Relaxed surfaces of GeW17Ta5Sb (P4mm)

Miller indices refer to the conventional cell with roughly a = 6.4 Å, c = 9.6 Å. A slab's termination, or an adsorbate's site, needn't be the most stable one. Unless it was free, the lattice is the bulk crystal's, which may come from another functional.

A (101) slab (4 Ge, 4 Sb, 20 Ta and 68 W atoms), relaxed in r2SCAN with the first 36 atoms held:
96
Lattice="11.5505 0 0 0 12.7956 0 0 0 25.5534" pbc="T T F"
W 1.807 3.199 11.029
W 1.807 9.597 11.029
Ta 1.859 0 11.064
Ta 1.859 6.398 11.064
W 11.18 1.573 11.47
W 11.18 4.825 11.47
W 11.18 7.971 11.47
W 11.18 11.223 11.47
W 8.938 0 11.931
Sb 8.958 3.199 11.945
W 8.938 6.398 11.931
Sb 8.958 9.597 11.945
Ta 6.645 1.569 12.364
Ta 6.645 4.829 12.364
Ta 6.645 7.967 12.364
Ta 6.645 11.227 12.364
Ge 4.322 0 12.703
Ge 4.322 6.398 12.703
W 4.433 3.199 12.777
W 4.433 9.597 12.777
W 2.219 1.631 13.263
W 2.219 4.767 13.263
W 2.219 8.029 13.263
W 2.219 11.165 13.263
W 0.035 0 13.693
W 0.013 3.199 13.678
W 0.035 6.398 13.693
W 0.013 9.597 13.678
W 9.379 1.573 14.178
W 9.379 4.825 14.178
W 9.379 7.971 14.178
W 9.379 11.223 14.178
W 7.194 0 14.613
W 7.166 3.199 14.595
W 7.194 6.398 14.613
W 7.166 9.597 14.595
W 7.734 9.597 7.577
W 5.639 1.581 8.134
W 5.639 4.817 8.134
W 5.782 8.057 8.088
W 5.782 11.137 8.088
W 3.607 3.199 8.447
W 3.583 9.597 8.44
W 3.56 0.001 8.451
W 3.56 6.397 8.451
W 1.399 1.614 8.877
W 1.399 4.784 8.877
W 1.382 8.032 8.885
W 1.382 11.162 8.885
W 10.817 6.399 9.334
W 10.817 12.794 9.334
W 10.806 3.199 9.42
W 10.787 9.597 9.375
Ta 8.493 1.521 9.598
Ta 8.493 4.876 9.598
Ta 8.456 7.962 9.555
Ta 8.456 11.231 9.555
W 6.205 0.006 10.131
W 6.237 3.199 10.103
W 6.205 6.392 10.131
W 6.2 9.597 10.15
W 4.008 8.024 10.549
W 4.008 11.169 10.549
W 4.014 1.64 10.572
W 4.014 4.758 10.572
Ta 4.926 1.598 15.046
Ta 4.926 4.799 15.046
Ta 4.909 7.996 15.04
Ta 4.909 11.198 15.04
W 2.65 0.011 15.416
W 2.661 3.199 15.387
W 2.65 6.387 15.416
W 2.643 9.597 15.452
W 0.461 1.658 15.866
W 0.461 4.739 15.866
W 0.453 8.042 15.877
W 0.453 11.151 15.877
W 9.795 9.597 16.243
W 9.754 3.199 16.282
Ta 9.861 6.404 16.482
Ta 9.861 12.79 16.482
W 7.629 1.601 16.666
W 7.629 4.797 16.666
W 7.605 7.982 16.662
W 7.605 11.212 16.662
W 5.37 6.408 17.177
W 5.37 12.785 17.177
Ta 3.102 7.899 17.525
Ta 3.102 11.295 17.525
Ta 3.114 1.641 17.591
Ta 3.114 4.757 17.591
Sb 5.482 9.597 17.7
W 0.901 3.199 17.846
Sb 5.542 3.199 17.756
Ge 0.934 0.019 17.864
Ge 0.934 6.379 17.864

A (110) slab (3 Ge, 3 Sb, 15 Ta and 51 W atoms), relaxed in r2SCAN with the first 24 atoms held:
72
Lattice="9.0479 0 0 0 9.6168 0 0 0 26.2543" pbc="T T F"
Ta 2.219 1.577 11.974
Ta 6.829 1.577 11.974
W 0 3.28 11.974
Sb 4.524 3.271 11.974
W 2.225 4.858 11.974
W 6.823 4.858 11.974
W 4.524 6.4 11.974
Ta 0 6.489 11.974
W 2.306 8.007 11.974
W 6.741 8.007 11.974
Ge 0 9.447 11.974
W 4.524 9.581 11.974
Ta 0 1.577 14.193
W 2.262 3.246 14.236
W 6.786 3.246 14.236
W 0 4.858 14.198
W 2.262 6.426 14.236
W 6.786 6.426 14.236
W 4.524 8.007 14.191
W 2.262 9.581 14.236
W 6.786 9.581 14.236
Ta 4.524 1.577 14.279
W 4.524 4.858 14.273
W 0 8.007 14.28
Sb 0 3.177 7.014
Ge 4.524 9.377 7.198
Ta 4.524 6.488 7.435
Ta 2.361 1.541 7.482
Ta 6.687 1.541 7.482
W 4.524 3.347 7.54
W 0 6.416 7.535
W 0 9.545 7.536
W 2.293 4.835 7.581
W 6.755 4.835 7.581
W 2.208 8.042 7.568
W 6.84 8.042 7.568
Ta 4.524 1.572 9.646
W 0 8 9.642
Ta 0 1.621 9.684
W 2.247 3.24 9.712
W 6.801 3.24 9.712
W 0 4.819 9.691
W 4.524 4.863 9.652
W 2.275 6.42 9.703
W 6.773 6.42 9.703
W 4.524 8.015 9.727
W 2.275 9.59 9.723
W 6.773 9.59 9.723
Ta 2.311 1.583 16.519
Ta 6.737 1.583 16.519
Sb 0 3.228 16.525
W 4.524 3.267 16.51
W 2.295 4.858 16.519
W 6.753 4.858 16.519
W 0 6.42 16.501
Ta 4.524 6.469 16.498
W 2.23 8.01 16.515
W 6.818 8.01 16.515
Ge 4.524 9.501 16.535
W 0 9.587 16.508
W 2.274 3.312 18.633
W 6.774 3.312 18.633
W 2.287 9.52 18.628
W 6.761 9.52 18.628
W 4.524 4.808 18.733
W 0 4.945 18.714
W 2.264 6.422 18.673
W 6.784 6.422 18.673
W 4.524 7.949 18.729
W 0 8.015 18.716
Ta 0 1.454 18.822
Ta 4.524 1.715 18.786

A (102) slab (3 Ge, 3 Sb, 15 Ta and 51 W atoms), relaxed in r2SCAN with the first 28 atoms held:
72
Lattice="6.3978 0 0 0 16.0066 0 0 0 26.0397" pbc="T T F"
Ta 1.569 10.585 10.902
Ta 4.829 10.585 10.902
W 3.199 12.842 11.294
W 0 12.863 11.321
W 1.573 15.068 11.637
W 4.825 15.068 11.637
W 0 1.304 11.914
W 3.199 1.288 11.893
W 1.631 3.507 12.235
W 4.767 3.507 12.235
Ge 0 5.676 12.407
W 3.199 5.756 12.514
Ta 1.569 7.979 12.861
Ta 4.829 7.979 12.861
W 0 10.285 13.216
Sb 3.199 10.3 13.235
W 1.573 12.554 13.528
W 4.825 12.554 13.528
W 3.199 14.753 13.836
Ta 0 14.791 13.886
W 1.631 1 14.119
W 4.767 1 14.119
W 0 3.199 14.436
W 3.199 3.199 14.436
Ta 1.569 5.471 14.746
Ta 4.829 5.471 14.746
W 3.199 7.728 15.138
W 0 7.749 15.165
W 3.199 2.212 7.65
W 0 2.149 7.69
W 1.606 4.193 7.834
W 4.792 4.193 7.834
W 0 6.369 8.164
W 3.199 6.419 8.153
Ge 0 10.81 8.372
W 1.61 8.613 8.493
W 4.788 8.613 8.493
W 3.199 10.794 8.74
Ta 1.533 13.022 9.083
Ta 4.865 13.022 9.083
Sb 3.199 15.352 9.057
W 0 15.395 9.491
W 1.595 1.629 9.676
W 4.802 1.629 9.676
W 3.199 3.871 10.034
Ta 0 3.912 10.083
W 1.632 6.12 10.269
W 4.766 6.12 10.269
W 0 8.328 10.604
W 3.199 8.321 10.61
W 1.564 9.966 15.504
W 4.834 9.966 15.504
W 3.199 12.172 15.735
W 0 12.18 15.766
W 1.637 14.402 16.052
W 4.761 14.402 16.052
Ge 0 0.586 16.27
W 3.199 0.645 16.348
Ta 1.525 2.88 16.716
Ta 4.873 2.88 16.716
W 0 5.218 16.967
W 1.593 7.458 17.226
W 4.804 7.458 17.226
Sb 3.199 5.112 17.431
W 3.199 9.704 17.596
Ta 0 9.652 17.744
W 1.604 11.922 17.91
W 4.793 11.922 17.91
W 0 14.143 18.109
W 3.199 14.103 18.196
Ta 1.721 0.256 18.487
Ta 4.677 0.256 18.487

A (212) slab (5 Ge, 5 Sb, 25 Ta and 85 W atoms), relaxed in r2SCAN with the first 44 atoms held:
120
Lattice="11.5505 0 0 -3.5437 13.8601 0 0 0 27.7343" pbc="T T F"
Ge 0.778 12.012 11.61
W 2.661 5.11 11.679
Ta 4.907 3.484 11.854
Ta 3.101 10.433 11.9
W 7.166 1.832 12.127
Sb 5.414 8.767 12.14
W 7.637 7.084 12.327
W 9.379 0.171 12.368
W 8.041 12.392 12.524
Ta 9.866 5.476 12.556
W 0.482 3.771 12.706
W -1.325 10.721 12.754
W 2.661 2.157 12.908
W 0.89 9.087 12.908
Ta 4.907 0.474 13.106
Ta 3.101 7.424 13.153
W 5.394 5.809 13.357
W 3.65 12.746 13.374
W 7.637 4.18 13.536
W 5.836 11.127 13.577
W 8.02 9.434 13.74
W 9.813 2.509 13.754
W 0.482 0.876 13.911
W -1.325 7.826 13.959
Ge 0.778 6.105 14.069
W -0.882 13.064 14.137
Ta 1.363 11.437 14.312
Ta 3.101 4.527 14.359
Sb 5.414 2.861 14.599
W 3.622 9.786 14.586
W 7.637 1.178 14.786
W 5.836 8.125 14.826
W 8.041 6.486 14.983
Ta 6.322 13.429 15.015
W 10.226 4.815 15.213
W 8.489 11.725 15.164
W 0.89 3.181 15.367
W -0.883 10.111 15.367
Ta 3.101 1.517 15.612
Ta 1.363 8.428 15.565
W 3.65 6.84 15.833
W 1.85 13.763 15.816
W 5.836 5.22 16.036
W 4.093 12.133 15.995
W -2.127 11.949 7.728
W -0.029 10.331 7.887
W 2.323 8.592 8.073
Sb 8.78 0.868 8.242
W 4.35 6.896 8.153
Ta 4.925 11.977 8.288
Ta 6.741 5.291 8.458
W 7.274 10.632 8.6
W 8.998 3.688 8.67
W -2.132 8.968 8.743
W -0.305 2.064 8.865
W 0.067 7.349 8.935
W 1.805 0.414 8.995
Ge 4.34 3.904 8.988
W 2.267 5.702 9.146
W 0.46 12.663 9.125
Ta 4.903 9.336 9.33
W 2.648 10.986 9.302
Ta 6.705 2.473 9.468
W 7.21 7.707 9.696
W 9.355 6.096 9.81
W 7.479 13.096 9.806
W 0.019 4.43 10.047
W 2.2 2.843 10.19
Ta -1.718 11.383 10.153
W 0.462 9.656 10.267
W 4.419 1.186 10.398
Ta 3.259 13.483 10.439
W 2.664 8.035 10.486
Ta 4.915 6.359 10.635
W 5.392 11.704 10.903
W 7.207 4.782 10.953
W 9.348 3.107 11.084
W 7.616 10.097 11.071
W -0.005 1.483 11.309
W -1.751 8.408 11.301
W 0.458 6.782 11.432
W -1.333 13.758 11.485
W 8.034 3.536 16.192
W 6.259 10.458 16.201
W 10.233 1.948 16.412
W 8.5 8.819 16.372
Ge 0.866 0.224 16.527
W -0.881 7.156 16.539
Ta 1.34 5.494 16.82
Ta -0.37 12.418 16.796
W 3.643 3.865 16.961
W 5.85 2.214 17.29
W 4.011 9.153 17.307
W 8.029 0.602 17.406
Ta 6.318 7.521 17.543
W 6.704 12.819 17.59
W 8.527 5.83 17.666
W -0.881 4.218 17.847
W -2.646 11.142 17.815
Ta -0.419 9.47 18.028
Ta 1.396 2.589 18.113
W 1.816 7.767 18.2
W 3.634 0.953 18.26
W 4.002 6.153 18.326
W 2.216 13.13 18.403
W 6.243 4.566 18.537
W 4.474 11.576 18.539
W 6.693 10 18.712
W 8.443 2.972 18.764
W 10.599 1.281 18.886
Ta -0.679 6.7 19.079
Ge 8.645 8.249 19.067
Ta -2.243 13.579 19.172
Sb 2.145 10.299 19.318
W -0.084 12.023 19.293
W 3.927 3.389 19.373
Ta 6.226 1.647 19.733
W 8.497 0.015 19.816
Sb 1.617 5.141 19.787
W 7.022 12.234 19.973

A (203) slab (5 Ge, 5 Sb, 25 Ta and 85 W atoms), relaxed in r2SCAN with the first 24 atoms held:
120
Lattice="6.3978 0 0 0 27.172 0 0 0 24.132" pbc="T T F"
Ge 0 22.533 11.979
W 0 0.038 12.127
Sb 3.199 0.055 12.144
W 1.573 2.328 12.115
W 4.825 2.328 12.115
W 3.199 4.549 12.109
W 1.631 6.819 12.071
W 4.767 6.819 12.071
W 0 9.041 12.073
W 3.199 9.041 12.073
Ta 1.569 11.334 12.058
Ta 4.829 11.334 12.058
W 3.199 13.624 12.127
W 0 18.135 12.109
W 3.199 18.116 12.09
W 1.631 20.361 12.115
W 4.767 20.361 12.115
W 3.199 22.627 12.073
Ta 1.569 24.877 12.101
Ta 4.829 24.877 12.101
Ta 0 4.593 12.153
W 0 13.648 12.151
W 1.573 15.876 12.152
W 4.825 15.876 12.152
Sb 3.199 4.541 7.169
Ge 0 27.047 7.256
Ta 1.505 15.837 7.525
Ta 4.893 15.837 7.525
Ta 1.543 2.184 7.63
Ta 4.855 2.184 7.63
Ta 0 9.131 7.63
W 1.708 11.365 7.636
W 4.69 11.365 7.636
W 0 13.51 7.645
W 1.615 20.387 7.626
W 4.783 20.387 7.626
W 3.199 22.632 7.643
W 3.199 27.09 7.62
W 0 4.587 7.714
W 1.581 6.849 7.724
W 4.817 6.849 7.724
W 3.199 9.061 7.69
W 3.199 13.512 7.66
W 0 18.205 7.697
W 0 22.581 7.669
W 1.607 24.865 7.685
W 4.791 24.865 7.685
W 3.199 18.197 7.757
Ge 0 11.211 9.736
Ta 1.579 0.006 9.781
Ta 4.819 0.006 9.781
W 1.597 4.54 9.822
W 4.801 4.54 9.822
W 0 6.826 9.847
W 3.199 6.781 9.839
W 1.623 9.052 9.842
W 4.775 9.052 9.842
W 3.199 11.307 9.83
Ta 1.567 13.567 9.831
Ta 4.831 13.567 9.831
W 0 15.881 9.834
Sb 3.199 15.902 9.843
W 1.567 18.168 9.84
W 4.831 18.168 9.84
W 3.199 20.387 9.842
W 1.637 22.646 9.786
W 4.76 22.646 9.786
W 0 24.88 9.813
W 3.199 24.88 9.815
W 0 2.299 9.878
W 3.199 2.321 9.854
Ta 0 20.428 9.882
Ge 0 6.711 14.301
W 0 20.356 14.326
W 3.199 20.373 14.345
W 1.565 0.061 14.437
W 4.833 0.061 14.437
W 0 2.292 14.385
W 3.199 2.284 14.355
W 1.632 4.54 14.378
W 4.766 4.54 14.378
W 3.199 6.791 14.355
Ta 1.571 9.021 14.381
Ta 4.827 9.021 14.381
W 0 11.351 14.386
Sb 3.199 11.38 14.383
W 1.572 13.645 14.391
W 4.826 13.645 14.391
Ta 0 15.919 14.401
W 3.199 15.863 14.361
W 1.622 18.146 14.356
W 4.775 18.146 14.356
Ta 1.603 22.652 14.392
Ta 4.794 22.652 14.392
W 0 24.988 14.415
W 3.199 24.974 14.369
W 0 4.521 16.445
W 3.199 0.107 16.541
W 3.199 4.522 16.509
W 3.199 9.104 16.541
W 0 13.609 16.543
W 3.199 13.601 16.503
W 3.199 18.053 16.489
W 1.596 24.979 16.488
W 4.801 24.979 16.488
W 1.616 2.332 16.557
W 4.782 2.332 16.557
Ta 1.652 6.834 16.632
Ta 4.746 6.834 16.632
W 0 9.154 16.584
W 1.49 11.319 16.591
W 4.908 11.319 16.591
W 1.638 15.813 16.555
W 4.76 15.813 16.555
Ta 1.536 20.32 16.57
Ta 4.861 20.32 16.57
W 0 22.706 16.565
Ta 0 0.061 16.704
Ge 0 17.998 16.765
Sb 3.199 22.666 17.103

A (211) slab (4 Ge, 4 Sb, 20 Ta and 68 W atoms), relaxed in r2SCAN with the first 38 atoms held:
96
Lattice="11.5505 0 0 -4.4631 12.4269 0 0 0 26.2954" pbc="T T F"
Ta 2.182 6.151 11.127
Ta 5.726 12.333 11.075
W 9.749 2.675 11.313
W 1.742 8.888 11.313
W 9.306 5.348 11.537
W 1.3 11.594 11.591
W 5.35 1.889 11.785
Ta -2.604 8.073 11.803
W -3.091 10.78 12.012
W 4.916 4.594 12.057
W 4.475 7.329 12.249
Sb 0.951 1.104 12.256
Ta 3.988 10.093 12.42
Ta 0.444 3.911 12.472
Ge -0.141 6.668 12.647
W 7.977 0.391 12.685
W 7.569 3.11 12.881
W -0.437 9.356 12.935
W -0.906 12.045 13.149
W 7.122 5.819 13.156
W 3.174 2.348 13.406
W 6.717 8.534 13.361
W 2.731 5.03 13.63
W 6.246 11.26 13.621
Ta 2.182 7.767 13.817
Ta 10.189 1.584 13.869
W 9.749 4.321 14.056
W 1.742 10.535 14.056
W 5.763 0.782 14.279
W -2.244 7.028 14.333
Ta 5.403 3.506 14.545
W -2.657 9.75 14.527
W 1.372 0.027 14.8
W 4.916 6.213 14.755
W 0.931 2.763 14.992
Sb 4.495 8.965 14.999
Ta 0.444 5.527 15.162
Ta 3.988 11.772 15.214
W -0.418 6.023 7.716
W -0.856 8.627 7.876
W -1.34 11.33 8.121
W 2.789 1.583 8.325
W 6.379 7.999 8.341
Ta 2.119 4.339 8.429
Ta 5.933 10.607 8.483
W 9.679 0.991 8.737
W 1.703 7.172 8.671
Ge 3.388 11.455 8.781
W 1.288 9.823 8.898
Ta 5.401 0.178 9.041
W 9.348 3.652 8.966
W 8.901 6.373 9.112
Sb 4.502 5.737 9.212
W -3.101 9.122 9.259
W 4.843 2.893 9.403
Ta 0.42 2.215 9.626
W -3.497 11.835 9.556
Ta 3.98 8.628 9.682
W -0.031 4.927 9.97
W 7.564 1.469 10.178
W -0.44 7.668 10.167
W 7.099 4.164 10.407
W -0.87 10.391 10.433
W 3.194 0.663 10.621
W 6.679 6.914 10.625
W 2.687 3.398 10.88
W 6.279 9.602 10.918
Ge 7.908 2.071 15.399
W -0.022 8.278 15.417
W -0.449 11.009 15.604
W 7.568 4.758 15.664
W 3.554 1.277 15.894
W 7.112 7.468 15.865
W 6.74 10.22 16.123
W 3.14 3.939 16.188
W 10.74 0.502 16.379
W 2.684 6.657 16.38
Ta 10.23 3.235 16.614
Ta 2.204 9.442 16.702
W 1.758 12.283 16.718
W -1.787 5.993 16.78
W 5.726 2.522 16.976
W -2.228 8.665 17.018
W 5.335 5.241 17.153
W 1.382 1.847 17.293
Ta -2.582 11.448 17.307
W 4.975 7.926 17.433
W 4.551 10.721 17.652
Ta 0.403 7.343 17.806
Ta 8.466 0.951 17.872
W 7.885 3.774 17.927
Ge -0.121 9.951 17.942
Sb 0.946 4.597 18.011
W 7.51 6.445 18.183
W 7.087 9.148 18.405
W 6.616 11.761 18.625

A (101) slab (2 Ge, 2 Sb, 10 Ta and 34 W atoms), relaxed in r2SCAN with the first 20 atoms held:
48
Lattice="6.3978 0 0 0 11.5505 0 0 0 25.0676" pbc="T T F"
W 3.199 1.807 10.543
Ta 0 1.859 10.578
W 1.573 11.18 10.985
W 4.825 11.18 10.985
W 0 8.938 11.445
Sb 3.199 8.958 11.459
Ta 1.569 6.645 11.878
Ta 4.829 6.645 11.878
Ge 0 4.322 12.217
W 3.199 4.433 12.291
W 1.631 2.219 12.777
W 4.767 2.219 12.777
W 0 0.035 13.207
W 3.199 0.013 13.192
W 1.573 9.379 13.692
W 4.825 9.379 13.692
W 0 7.194 14.128
W 3.199 7.166 14.109
Ta 1.569 4.907 14.49
Ta 4.829 4.907 14.49
W 1.606 5.659 7.655
W 4.791 5.659 7.655
W 0 3.576 7.973
W 3.199 3.597 7.958
W 1.625 1.395 8.389
W 4.773 1.395 8.389
W 0 10.812 8.859
W 3.199 10.804 8.935
Ta 1.528 8.495 9.102
Ta 4.87 8.495 9.102
W 0 6.214 9.636
W 3.199 6.237 9.622
W 1.634 4.013 10.083
W 4.764 4.013 10.083
W 0 2.634 14.94
W 3.199 2.672 14.909
W 1.64 0.46 15.373
W 4.758 0.46 15.373
W 3.199 9.756 15.801
Ta 0 9.865 16.036
W 1.598 7.617 16.172
W 4.8 7.617 16.172
W 0 5.36 16.656
Ta 1.594 3.099 17.092
Ta 4.804 3.099 17.092
Sb 3.199 5.491 17.162
W 3.199 0.87 17.338
Ge 0 0.9 17.465

A (113) slab (4 Ge, 4 Sb, 20 Ta and 68 W atoms), relaxed in r2SCAN with the first 36 atoms held:
96
Lattice="9.0479 0 0 4.5239 16.6336 0 0 0 25.435" pbc="T T F"
W 2.262 0.002 11.353
W 6.786 0.002 11.353
Ta 2.305 2.78 11.361
Ta 6.743 2.78 11.361
W 2.262 5.591 11.416
W 6.786 5.591 11.416
W 6.823 8.369 11.423
W 11.272 8.369 11.423
W 6.786 11.121 11.395
W 11.31 11.121 11.395
W 6.83 13.88 11.376
W 11.265 13.88 11.376
Ta 4.524 0.97 12.644
Ge 4.524 14.713 12.552
Ta 9.048 0.9 12.694
Sb 9.048 3.76 12.743
W 9.048 6.554 12.709
W 4.524 9.26 12.681
W 4.524 11.998 12.71
W 9.048 12.071 12.658
W 9.048 14.79 12.661
W 4.524 3.765 12.751
W 4.524 6.493 12.753
Ta 9.048 9.312 12.754
W 2.262 1.9 14.031
W 6.786 1.9 14.031
W 2.299 4.678 14.039
W 6.748 4.678 14.039
W 2.262 7.43 14.01
W 6.786 7.43 14.01
W 6.741 10.189 13.992
W 11.354 10.189 13.992
W 6.786 12.945 13.969
W 11.31 12.945 13.969
Ta 6.743 15.723 13.977
Ta 11.353 15.723 13.977
Sb 4.524 8.169 7.707
W 4.524 13.822 7.741
W 4.524 16.568 7.698
W 9.048 2.694 7.799
W 4.524 11.117 7.814
W 2.282 3.579 8.838
W 6.766 3.579 8.838
W 2.206 0.828 8.887
W 6.842 0.828 8.887
Ge 4.524 2.112 8.885
W 6.788 11.966 8.904
W 11.307 11.966 8.904
W 6.778 14.71 8.889
W 11.317 14.71 8.889
Ta 2.388 6.424 8.971
Ta 6.66 6.424 8.971
W 6.795 9.301 8.997
W 11.301 9.301 8.997
Ta 9.048 4.72 9.938
W 9.048 13.02 10.019
W 9.048 15.846 10.025
W 9.048 1.835 10.099
Ta 4.524 4.651 10.104
W 9.048 7.489 10.087
W 4.524 10.107 10.126
W 9.048 10.243 10.063
W 4.524 15.745 10.063
Ta 4.524 12.954 10.17
Ge 9.048 11.082 15.136
W 4.524 8.381 15.21
W 4.524 11.108 15.23
W 9.048 0.132 15.32
W 4.524 2.672 15.334
W 9.048 5.602 15.263
W 9.048 8.322 15.312
Ta 4.524 13.89 15.274
W 9.048 2.841 15.361
Ta 9.048 13.916 15.375
Ta 4.524 5.557 15.506
W 2.208 1.087 16.504
W 6.839 1.087 16.504
W 2.262 3.796 16.498
W 6.786 3.796 16.498
W 2.214 6.56 16.588
W 6.834 6.56 16.588
W 6.758 9.289 16.555
W 11.338 9.289 16.555
Ta 6.821 12.052 16.579
Ta 11.275 12.052 16.579
W 6.714 14.882 16.566
W 11.381 14.882 16.566
Sb 9.048 16.312 17.093
W 9.048 4.803 17.653
W 9.048 7.466 17.682
Ge 4.524 7.576 17.712
Ta 9.048 10.236 17.685
Ta 4.524 10.422 17.695
W 4.524 16.011 17.674
Ta 9.048 2.075 17.832
Sb 4.524 13.284 18.211

A (111) slab (3 Ge, 3 Sb, 15 Ta and 51 W atoms), relaxed in r2SCAN with the first 28 atoms held:
72
Lattice="9.0479 0 0 4.5239 10.6277 0 0 0 27.1131" pbc="T T F"
Ge 9.048 4.697 11.416
W 4.524 4.818 11.473
W 4.524 10.225 11.476
W 9.048 10.194 11.544
W 2.262 1.001 12.177
W 6.786 1.001 12.177
Ta 6.829 6.277 12.16
Ta 11.267 6.277 12.16
W 4.524 2.45 12.81
W 9.048 2.412 12.89
Sb 4.524 7.81 12.881
W 9.048 7.819 12.885
W 2.262 3.855 13.52
W 6.786 3.855 13.52
W 6.823 9.247 13.557
W 11.272 9.247 13.557
W 9.048 0.014 14.213
Ta 4.524 5.296 14.246
Ta 9.048 5.333 14.168
Ta 4.524 0.095 14.251
W 2.217 1.468 14.897
W 6.83 1.468 14.897
W 6.786 6.825 14.917
W 11.31 6.825 14.917
Ge 4.524 2.772 15.51
W 9.048 2.892 15.567
W 4.524 8.268 15.637
W 9.048 8.3 15.57
W 9.048 1.609 7.724
W 2.231 2.961 8.303
W 6.817 2.961 8.303
Ta 6.728 8.26 8.324
Ta 11.367 8.26 8.324
Sb 9.048 10.021 8.419
W 9.048 4.365 8.841
W 4.524 4.402 8.902
W 4.524 9.797 8.888
W 2.226 0.535 9.456
W 6.822 0.535 9.456
W 6.806 5.776 9.482
W 11.289 5.776 9.482
Ta 4.524 7.268 9.971
Ta 9.048 7.315 9.98
W 4.524 1.925 10.09
Ta 9.048 2.026 10.215
W 2.303 3.391 10.806
W 6.745 3.391 10.806
W 6.786 8.745 10.855
W 11.309 8.745 10.855
Ta 2.221 4.405 16.248
Ta 6.827 4.405 16.248
W 6.797 9.705 16.254
W 11.299 9.705 16.254
W 9.048 0.524 16.841
W 4.524 0.514 16.933
W 4.524 5.891 16.927
W 6.815 7.261 17.64
W 11.281 7.261 17.64
W 2.204 1.925 17.657
W 6.844 1.925 17.657
Ta 4.524 3.397 18.194
Ta 9.048 3.434 18.247
W 9.048 8.72 18.193
Ta 4.524 8.75 18.294
W 2.387 4.889 18.828
W 6.66 4.889 18.828
W 6.879 10.177 18.786
W 11.217 10.177 18.786
W 4.524 0.869 19.373
W 4.524 6.146 19.401
Sb 9.048 6.232 19.39
Ge 9.048 0.823 19.457

A (102) slab (3 Ge, 3 Sb, 15 Ta and 51 W atoms), relaxed in r2SCAN with the first 26 atoms held:
72
Lattice="6.3978 0 0 0 16.0066 0 0 0 26.4041" pbc="T T F"
W 3.199 12.842 11.267
W 0 12.863 11.294
W 1.573 15.068 11.61
W 4.825 15.068 11.61
W 0 1.304 11.887
W 3.199 1.288 11.866
W 1.631 3.507 12.208
W 4.767 3.507 12.208
Ge 0 5.676 12.38
W 3.199 5.756 12.487
Ta 1.569 7.979 12.833
Ta 4.829 7.979 12.833
W 0 10.285 13.188
Sb 3.199 10.3 13.208
W 1.573 12.554 13.5
W 4.825 12.554 13.5
W 3.199 14.753 13.809
Ta 0 14.791 13.859
W 1.631 1 14.092
W 4.767 1 14.092
W 0 3.199 14.409
W 3.199 3.199 14.408
Ta 1.569 5.471 14.719
Ta 4.829 5.471 14.719
W 0 7.749 15.138
W 3.199 7.728 15.11
W 0 2.161 7.722
W 1.596 4.241 7.881
W 4.802 4.241 7.881
W 0 6.338 8.129
W 3.199 6.393 8.102
Ge 0 10.821 8.342
W 1.602 8.585 8.468
W 4.796 8.585 8.468
W 3.199 10.795 8.71
Sb 3.199 15.429 9.024
Ta 1.55 13.05 9.056
Ta 4.847 13.05 9.056
W 0 15.401 9.459
W 1.57 1.645 9.662
W 4.827 1.645 9.662
W 3.199 3.833 9.971
Ta 0 3.923 10.076
W 1.646 6.117 10.261
W 4.752 6.117 10.261
W 0 8.314 10.571
W 3.199 8.323 10.589
Ta 1.574 10.59 10.865
Ta 4.823 10.59 10.865
W 1.567 9.976 15.472
W 4.831 9.976 15.472
W 0 12.184 15.725
W 3.199 12.177 15.702
W 1.631 14.405 16.041
W 4.767 14.405 16.041
Ge 0 0.603 16.263
W 3.199 0.626 16.288
Ta 1.597 2.859 16.694
Ta 4.801 2.859 16.694
W 0 5.248 16.93
W 1.593 7.478 17.19
W 4.804 7.478 17.19
Sb 3.199 5.159 17.476
W 3.199 9.712 17.568
Ta 0 9.666 17.721
W 1.611 11.926 17.89
W 4.786 11.926 17.89
W 0 14.072 18.091
W 3.199 14.085 18.155
Ta 1.677 0.314 18.503
Ta 4.721 0.314 18.503
W 3.199 2.378 18.736
